Relaxed structures from a DFT study of interstitial H at the As core of the 90° Shockley partial in GaAs (F-43m)

They can include metastable forms and reference structures, such as a clean host or a free molecule. Learned potentials proposed many of the starting structures, and made any amorphous part.

The defect in the dipole's cell (As288Ga288H, charge +1), relaxed in r2SCAN:
577
Lattice="19.6274 -19.6999 0.0151 21.968 19.6999 -0.0305 0 0 16.0337" pbc="T T T"
As 10.977 -10.272 0.012
As 17.968 -10.251 0.005
As 24.88 -10.23 0.002
Ga 20.286 -9.433 0.005
As 20.319 -6.977 0.008
As 27.202 -6.985 0.006
Ga 15.698 -6.151 0.001
Ga 22.636 -6.151 0.007
Ga 29.504 -6.189 0.022
Ga 8.601 -6.132 0.009
As 8.511 -3.667 0.012
As 15.821 -3.692 0
As 22.745 -3.697 0.013
As 29.545 -3.745 0.017
Ga 3.82 -2.873 0.003
Ga 18.183 -2.878 0.006
Ga 25.061 -2.861 0.003
As 18.514 -0.431 0.006
As 25.376 -0.418 -0.007
Ga 1.128 0.423 0.002
Ga 20.842 0.422 -0.006
As 28.133 2.816 -0.007
As 35.448 2.823 -0.007
As 21.14 2.868 0.001
As 14.352 2.999 -0.004
Ga 16.645 3.75 -0.002
Ga 23.478 3.701 -0.001
As 30.591 6.07 0.013
As 16.713 6.183 0.004
As 23.585 6.159 -0.002
Ga 32.925 6.933 -0.015
Ga 19.009 6.99 -0.004
Ga 25.915 6.972 0.002
As 12.134 9.419 -0.014
As 19.028 9.436 -0.004
As 25.95 9.435 -0.006
Ga 14.435 10.206 0.02
Ga 28.277 10.248 0
Ga 21.327 10.262 -0.012
As 21.288 12.717 -0.02
As 28.252 12.718 -0.015
Ga 16.695 13.463 -0.02
Ga 23.591 13.539 -0.022
As 3.477 -0.417 0.056
Ga 7.901 0.425 0.065
Ga 30.542 3.569 0.058
As 14.411 12.642 0.055
Ga 31.852 -3.031 0.179
Ga 13.897 0.617 0.247
As 32.395 -0.641 0.656
Ga 11.624 0.618 1.333
As 34.702 -0.621 1.711
Ga 12.175 -6.069 1.944
As 12.234 -3.58 1.86
As 28.715 -0.46 1.945
As 10.965 2.936 1.903
As 16.991 -16.818 1.997
Ga 19.29 -15.98 2.005
As 19.172 -13.53 2.006
As 26.045 -13.499 1.99
Ga 14.464 -12.753 2.007
Ga 21.475 -12.707 2.006
As 14.463 -10.27 2.004
As 21.44 -10.255 2.006
As 28.308 -10.252 1.993
Ga 30.618 -9.501 2.003
Ga 9.815 -9.408 2.019
Ga 16.797 -9.44 2.012
Ga 23.742 -9.426 2.009
As 30.607 -7.079 2.008
As 16.836 -6.971 2.019
As 23.768 -6.977 2.01
As 9.829 -6.912 2.009
Ga 19.173 -6.158 2.015
Ga 26.074 -6.163 2.006
As 5.03 -3.677 2.016
As 19.293 -3.698 2.025
As 26.16 -3.712 2.005
Ga 35.105 -3.034 1.984
Ga 21.63 -2.864 2.015
Ga 28.468 -2.917 2.019
Ga 14.67 -2.828 1.984
As 21.916 -0.413 2.016
Ga 17.481 0.423 2.027
Ga 24.256 0.43 1.983
Ga 39.316 0.434 1.963
As 4.24 2.876 1.994
As 17.715 2.872 2.005
As 24.619 2.873 2.006
Ga 34.143 3.563 1.989
Ga 20.025 3.699 2.006
Ga 26.998 3.67 2.003
Ga 6.49 3.766 1.96
Ga 13.213 3.824 1.977
As 27.08 6.139 2.006
As 34.095 6.064 1.982
As 13.27 6.24 2.004
As 20.131 6.153 2.002
Ga 29.433 6.925 2.023
Ga 8.703 7.02 1.951
Ga 15.58 6.981 2.009
Ga 22.441 6.984 2.001
As 15.586 9.415 2.018
As 22.477 9.443 1.996
As 29.463 9.418 2.003
Ga 17.878 10.236 2.001
Ga 24.791 10.267 1.996
As 17.842 12.683 1.994
As 24.766 12.729 1.987
Ga 20.127 13.519 1.986
Ga 27.084 13.558 1.991
As 20.021 15.973 1.971
Ga 22.3 16.811 1.97
As 22.002 19.271 1.974
Ga 32.894 -6.303 2.099
Ga 7.349 -2.81 2.055
As 15.175 -0.408 2.067
Ga 4.647 0.432 2.052
As 31.694 2.753 2.107
As 32.855 -3.876 2.203
As 7.035 -0.353 2.196
Ga 30.981 0.38 2.384
As 11.759 -0.371 3.669
Ga 35.713 0.41 3.824
Ga 11.171 -2.771 3.917
As 38.103 -0.431 3.889
Ga 27.637 0.391 3.932
Ga 9.857 3.814 3.935
As 9.846 6.24 3.949
As 20.444 -16.822 4.009
Ga 22.73 -15.983 4.012
As 15.677 -13.545 4.005
As 22.618 -13.537 4.011
Ga 17.997 -12.718 4.008
Ga 24.908 -12.712 4.008
As 10.98 -10.271 4.017
As 17.971 -10.26 4.01
As 24.866 -10.27 4.01
Ga 27.161 -9.471 4.002
Ga 13.302 -9.4 4
Ga 20.289 -9.439 4.011
As 20.326 -6.983 4.014
As 27.158 -7.041 4.01
As 13.322 -6.908 3.982
Ga 29.468 -6.33 4.012
Ga 22.641 -6.152 4.012
Ga 15.677 -6.12 4.021
Ga 8.674 -6.025 4.019
As 29.452 -3.919 4.004
As 36.247 -3.771 4.003
As 15.769 -3.651 4.034
As 22.754 -3.698 4.014
As 8.696 -3.511 4.024
Ga 3.797 -2.886 4.01
Ga 18.151 -2.858 4.025
Ga 25.072 -2.874 4.008
As 3.469 -0.428 4.013
As 25.326 -0.421 3.999
Ga 1.148 0.428 3.989
Ga 20.833 0.425 4.042
As 28.138 2.822 4.03
As 14.29 2.882 3.967
As 21.144 2.872 4.013
As 35.421 2.851 3.969
As 7.574 2.994 3.986
Ga 16.591 3.688 4.006
Ga 23.481 3.707 4.007
Ga 37.756 3.697 3.961
As 16.688 6.137 4.01
As 23.593 6.168 4.005
Ga 32.935 6.933 3.995
Ga 12.14 7.023 4.007
Ga 18.99 6.96 4.006
Ga 25.925 6.987 4.003
As 12.131 9.446 4.011
As 19.019 9.411 4.001
As 25.97 9.457 3.998
Ga 14.445 10.19 4.029
Ga 21.317 10.247 4
Ga 28.302 10.289 3.998
As 21.282 12.703 3.991
As 28.308 12.776 3.989
Ga 16.696 13.479 4.002
Ga 23.583 13.527 3.988
As 23.469 15.984 3.977
Ga 18.862 16.816 3.961
As 18.483 -0.411 4.08
Ga 14.06 0.419 4.062
Ga 30.563 3.596 4.106
As 30.593 6.086 4.056
As 14.431 12.616 4.058
Ga 31.667 -3.051 4.206
Ga 8.058 0.611 4.26
As 31.144 -0.646 4.712
Ga 10.324 0.613 5.351
As 28.864 -0.616 5.79
As 34.812 -0.484 5.863
Ga 39.263 0.42 5.908
As 10.944 2.932 5.916
As 16.965 -16.826 6.001
Ga 19.274 -15.992 6.01
As 19.161 -13.538 6.016
As 26.045 -13.497 6.025
Ga 14.507 -12.708 6.009
Ga 21.467 -12.717 6.017
As 21.432 -10.263 6.018
As 28.31 -10.252 6.007
As 14.485 -10.239 6.001
Ga 30.614 -9.477 6.033
Ga 9.817 -9.408 6.022
Ga 16.815 -9.427 6.013
Ga 23.734 -9.437 6.013
As 30.606 -7.051 6.039
As 16.853 -6.966 6.011
As 23.758 -6.989 6.019
As 9.829 -6.914 6.022
Ga 19.187 -6.153 6.016
Ga 26.065 -6.195 6.018
Ga 12.173 -6.069 6.006
As 26.129 -3.75 6.021
As 5.009 -3.704 6.007
As 19.311 -3.697 6.017
As 12.225 -3.575 6.004
Ga 28.432 -3.02 5.993
Ga 21.65 -2.865 6.021
Ga 35.089 -2.949 5.986
Ga 7.319 -2.834 6.01
As 21.964 -0.416 6.03
Ga 4.495 0.436 6.037
Ga 24.292 0.437 6.02
As 4.236 2.887 6.004
As 17.695 2.865 6.018
As 24.614 2.882 6.016
Ga 13.235 3.731 5.977
Ga 20.017 3.691 6.015
Ga 26.976 3.693 6.007
Ga 34.234 3.682 6.012
Ga 6.5 3.768 6.017
As 20.125 6.148 6.013
As 34.155 6.146 5.996
As 13.258 6.173 5.998
As 27.075 6.156 6.013
Ga 8.708 7.014 5.97
Ga 15.563 6.956 6.014
Ga 22.439 6.976 6.01
Ga 29.418 6.967 6.03
As 15.584 9.391 6.025
As 22.474 9.435 6.005
As 29.456 9.445 6.01
Ga 17.877 10.219 6.004
Ga 24.79 10.254 6.003
As 17.849 12.664 5.993
As 24.758 12.715 5.993
Ga 20.126 13.526 5.99
Ga 27.075 13.536 5.989
As 20.018 15.985 5.97
Ga 22.299 16.822 5.977
As 21.993 19.283 5.951
Ga 32.907 -6.3 6.068
As 32.878 -3.869 6.125
Ga 14.635 -2.798 6.061
As 6.788 -0.413 6.096
Ga 17.324 0.424 6.083
As 31.91 2.814 6.114
As 14.925 -0.344 6.202
Ga 32.577 0.427 6.36
As 10.194 -0.398 7.674
Ga 35.949 0.389 7.827
Ga 10.828 -2.798 7.918
As 38.247 -0.44 7.945
Ga 9.871 3.784 7.934
As 20.436 -16.823 8.016
Ga 22.724 -15.986 8.023
As 15.681 -13.534 8.018
As 22.624 -13.532 8.021
Ga 18 -12.709 8.022
Ga 24.905 -12.67 8.017
As 10.982 -10.261 8.029
As 17.971 -10.249 8.022
As 24.881 -10.229 8.02
Ga 13.313 -9.425 8.01
Ga 20.29 -9.43 8.023
Ga 27.184 -9.426 8.011
As 20.327 -6.972 8.026
As 27.205 -6.981 8.024
As 13.354 -6.948 7.99
Ga 29.512 -6.193 8.04
Ga 8.601 -6.132 8.028
Ga 15.703 -6.147 8.019
Ga 22.646 -6.148 8.026
As 36.242 -3.801 7.974
As 8.511 -3.667 8.031
As 15.826 -3.688 8.019
As 22.767 -3.689 8.028
As 29.565 -3.739 8.034
Ga 3.82 -2.873 8.021
Ga 18.189 -2.874 8.028
Ga 25.092 -2.863 8.029
As 18.525 -0.428 8.029
As 25.496 -0.42 7.959
Ga 1.123 0.423 8.017
Ga 20.859 0.422 8.025
Ga 27.89 0.414 7.952
As 35.45 2.821 7.992
As 7.625 2.892 8.001
As 21.143 2.87 8.021
As 28.183 2.856 7.988
As 14.351 3 8.015
Ga 23.48 3.703 8.023
Ga 37.757 3.709 7.989
Ga 16.643 3.752 8.018
As 30.6 6.108 8.024
As 9.839 6.213 7.969
As 16.711 6.184 8.023
As 23.586 6.16 8.018
Ga 32.939 6.948 8.003
Ga 12.138 6.992 8
Ga 19.007 6.992 8.016
Ga 25.918 6.968 8.022
As 12.131 9.42 8.012
As 19.027 9.438 8.015
As 25.951 9.433 8.012
Ga 14.44 10.186 8.027
Ga 21.326 10.264 8.007
Ga 28.277 10.25 8.019
As 14.421 12.615 8.049
As 21.287 12.719 7.998
As 28.252 12.719 8.003
Ga 16.698 13.458 7.99
Ga 23.59 13.541 7.997
As 23.483 15.999 7.984
Ga 18.861 16.794 7.976
As 3.474 -0.417 8.072
Ga 7.901 0.426 8.084
Ga 30.586 3.626 8.064
Ga 31.885 -3.035 8.179
Ga 13.894 0.619 8.266
As 32.465 -0.641 8.599
Ga 11.621 0.618 9.354
As 34.754 -0.621 9.698
As 12.235 -3.58 9.878
As 10.964 2.937 9.922
As 16.985 -16.817 10.014
Ga 19.287 -15.981 10.022
As 19.171 -13.53 10.023
As 26.045 -13.497 10.008
Ga 14.468 -12.752 10.023
Ga 21.475 -12.705 10.023
As 14.467 -10.268 10.021
As 21.443 -10.252 10.024
As 28.306 -10.248 10.013
Ga 30.611 -9.486 10.027
Ga 9.818 -9.407 10.039
Ga 16.801 -9.437 10.029
Ga 23.745 -9.421 10.027
As 30.601 -7.059 10.041
As 16.842 -6.968 10.036
As 23.777 -6.971 10.029
As 9.83 -6.912 10.027
Ga 19.181 -6.154 10.033
Ga 26.083 -6.153 10.027
Ga 12.176 -6.069 9.962
As 5.029 -3.677 10.034
As 19.309 -3.693 10.041
As 26.184 -3.7 10.034
Ga 35.119 -3.042 9.991
Ga 21.652 -2.859 10.034
Ga 28.5 -2.907 10.047
Ga 14.671 -2.827 10.001
As 21.986 -0.412 10.021
As 28.774 -0.448 10.035
Ga 17.481 0.425 10.044
Ga 24.363 0.418 10
Ga 39.294 0.434 9.966
As 4.239 2.877 10.012
As 17.715 2.875 10.024
As 24.642 2.868 10.016
Ga 34.15 3.558 9.998
Ga 20.025 3.702 10.025
Ga 27.02 3.654 10.034
Ga 6.489 3.768 9.978
Ga 13.212 3.825 9.996
As 27.091 6.128 10.019
As 34.102 6.063 9.998
As 13.269 6.241 10.023
As 20.13 6.156 10.02
Ga 29.438 6.929 10.047
Ga 8.702 7.023 9.97
Ga 15.579 6.984 10.028
Ga 22.442 6.985 10.021
As 15.584 9.417 10.037
As 22.476 9.444 10.014
As 29.464 9.42 10.022
Ga 17.875 10.241 10.019
Ga 24.791 10.266 10.013
As 17.837 12.688 10.012
As 24.765 12.729 10.004
Ga 20.123 13.522 10.002
Ga 27.083 13.558 10.01
As 20.014 15.976 9.985
Ga 22.294 16.813 9.985
As 21.987 19.273 9.984
Ga 32.909 -6.345 10.087
Ga 7.347 -2.81 10.073
As 15.175 -0.407 10.083
Ga 4.643 0.432 10.07
As 31.699 2.786 10.101
As 32.889 -3.937 10.17
As 7.032 -0.352 10.214
Ga 31.046 0.405 10.26
H 33.268 -0.695 11.716
As 11.759 -0.372 11.687
Ga 11.171 -2.772 11.934
As 38.118 -0.433 11.916
Ga 35.737 0.4 11.882
As 20.441 -16.82 12.026
Ga 22.728 -15.981 12.03
As 15.675 -13.548 12.023
As 22.62 -13.534 12.028
Ga 17.995 -12.719 12.026
Ga 24.91 -12.704 12.026
As 10.982 -10.277 12.035
As 17.972 -10.26 12.028
As 24.872 -10.26 12.029
Ga 27.167 -9.451 12.022
Ga 13.302 -9.402 12.017
Ga 20.291 -9.437 12.029
As 20.332 -6.981 12.031
As 27.169 -7.018 12.034
As 13.323 -6.91 11.999
Ga 29.468 -6.256 12.044
Ga 15.679 -6.12 12.036
Ga 22.648 -6.146 12.033
Ga 8.673 -6.026 12.037
As 36.239 -3.761 12.03
As 15.773 -3.65 12.048
As 22.772 -3.694 12.033
As 8.696 -3.512 12.041
Ga 3.793 -2.885 12.027
Ga 18.156 -2.857 12.037
Ga 25.094 -2.862 12.047
As 3.46 -0.427 12.028
As 25.409 -0.42 12.032
Ga 1.136 0.428 12.003
Ga 20.857 0.421 12.038
As 35.411 2.841 11.991
As 14.29 2.882 11.983
As 21.152 2.87 12.023
As 7.574 2.995 12.003
Ga 16.59 3.692 12.023
Ga 23.493 3.698 12.022
Ga 37.746 3.693 11.982
Ga 9.857 3.817 11.953
As 16.686 6.142 12.03
As 9.846 6.242 11.966
As 23.598 6.161 12.018
Ga 32.938 6.925 12.014
Ga 12.139 7.028 12.024
Ga 18.988 6.964 12.023
Ga 25.93 6.98 12.018
As 19.016 9.415 12.019
As 12.131 9.452 12.028
As 25.971 9.452 12.012
Ga 21.315 10.25 12.017
Ga 28.303 10.286 12.018
As 21.278 12.706 12.007
As 28.308 12.774 12.007
Ga 16.69 13.488 12.021
Ga 23.579 13.529 12.005
As 23.463 15.986 11.993
Ga 18.858 16.812 11.982
As 29.453 -3.833 12.076
As 18.498 -0.411 12.084
Ga 14.06 0.419 12.078
Ga 27.769 0.352 12.148
As 28.148 2.814 12.061
Ga 30.553 3.584 12.122
As 30.598 6.079 12.074
Ga 14.445 10.198 12.05
As 14.426 12.622 12.079
Ga 31.726 -3.121 12.157
As 31.854 -0.688 12.284
Ga 8.058 0.611 12.277
Ga 10.323 0.613 13.366
Ga 39.264 0.421 13.94
As 10.945 2.932 13.932
As 16.96 -16.826 14.022
Ga 19.27 -15.992 14.028
As 19.162 -13.538 14.033
As 26.046 -13.494 14.041
Ga 14.497 -12.719 14.027
Ga 21.468 -12.714 14.034
As 21.436 -10.259 14.036
As 14.48 -10.248 14.018
As 28.312 -10.246 14.023
Ga 30.613 -9.462 14.046
Ga 9.816 -9.413 14.038
Ga 16.81 -9.432 14.029
Ga 23.738 -9.426 14.031
As 16.85 -6.97 14.027
As 23.768 -6.978 14.038
As 9.829 -6.917 14.038
Ga 19.184 -6.156 14.031
Ga 26.074 -6.162 14.04
Ga 12.172 -6.07 14.022
As 5.008 -3.704 14.022
As 19.308 -3.699 14.03
As 12.226 -3.577 14.019
Ga 21.647 -2.867 14.032
Ga 35.094 -2.923 14.025
Ga 7.318 -2.833 14.025
As 29.033 -0.479 14.046
As 34.867 -0.457 13.977
As 21.957 -0.419 14.035
Ga 24.287 0.425 14.023
As 4.236 2.888 14.02
As 17.697 2.864 14.03
As 24.619 2.874 14.032
Ga 34.209 3.65 14.038
Ga 13.236 3.731 13.992
Ga 20.019 3.688 14.025
Ga 26.984 3.694 14.038
Ga 6.5 3.77 14.033
As 20.127 6.146 14.026
As 34.146 6.122 14.017
As 13.259 6.173 14.012
As 27.074 6.156 14.031
Ga 8.709 7.019 13.986
Ga 15.561 6.964 14.035
Ga 22.442 6.973 14.022
As 22.474 9.433 14.018
As 29.458 9.435 14.029
Ga 17.874 10.224 14.022
Ga 24.79 10.252 14.016
As 17.843 12.669 14.013
As 24.758 12.714 14.007
Ga 20.122 13.527 14.009
Ga 27.074 13.536 14.005
As 20.013 15.985 13.993
Ga 22.295 16.822 13.996
As 21.993 19.284 13.973
As 30.607 -7.034 14.055
Ga 32.908 -6.28 14.098
As 26.167 -3.719 14.053
Ga 14.636 -2.798 14.075
Ga 28.44 -2.822 14.062
As 6.785 -0.412 14.111
Ga 4.491 0.436 14.051
Ga 17.328 0.422 14.088
As 31.877 2.776 14.133
Ga 29.421 6.953 14.052
As 15.58 9.402 14.05
As 32.881 -3.851 14.154
As 14.929 -0.345 14.214
Ga 32.542 0.391 14.382
As 10.194 -0.398 15.688
Ga 10.828 -2.798 15.933
Ga 27.737 0.361 15.893
Ga 35.978 0.397 15.927
Ga 9.872 3.784 15.949
As 20.437 -16.823 16.033
Ga 22.725 -15.986 16.038
As 15.679 -13.533 16.036
As 22.624 -13.533 16.037
Ga 17.998 -12.709 16.039
Ga 24.905 -12.67 16.034
Ga 13.307 -9.432 16.026
Ga 27.183 -9.426 16.027
As 13.35 -6.954 16.006
As 36.239 -3.798 16.006
As 38.267 -0.44 15.989
As 7.626 2.892 16.016
Ga 37.755 3.711 16.01
As 9.841 6.214 15.984
Ga 12.14 6.991 16.013
As 23.484 15.997 15.999
Ga 18.859 16.793 16.005
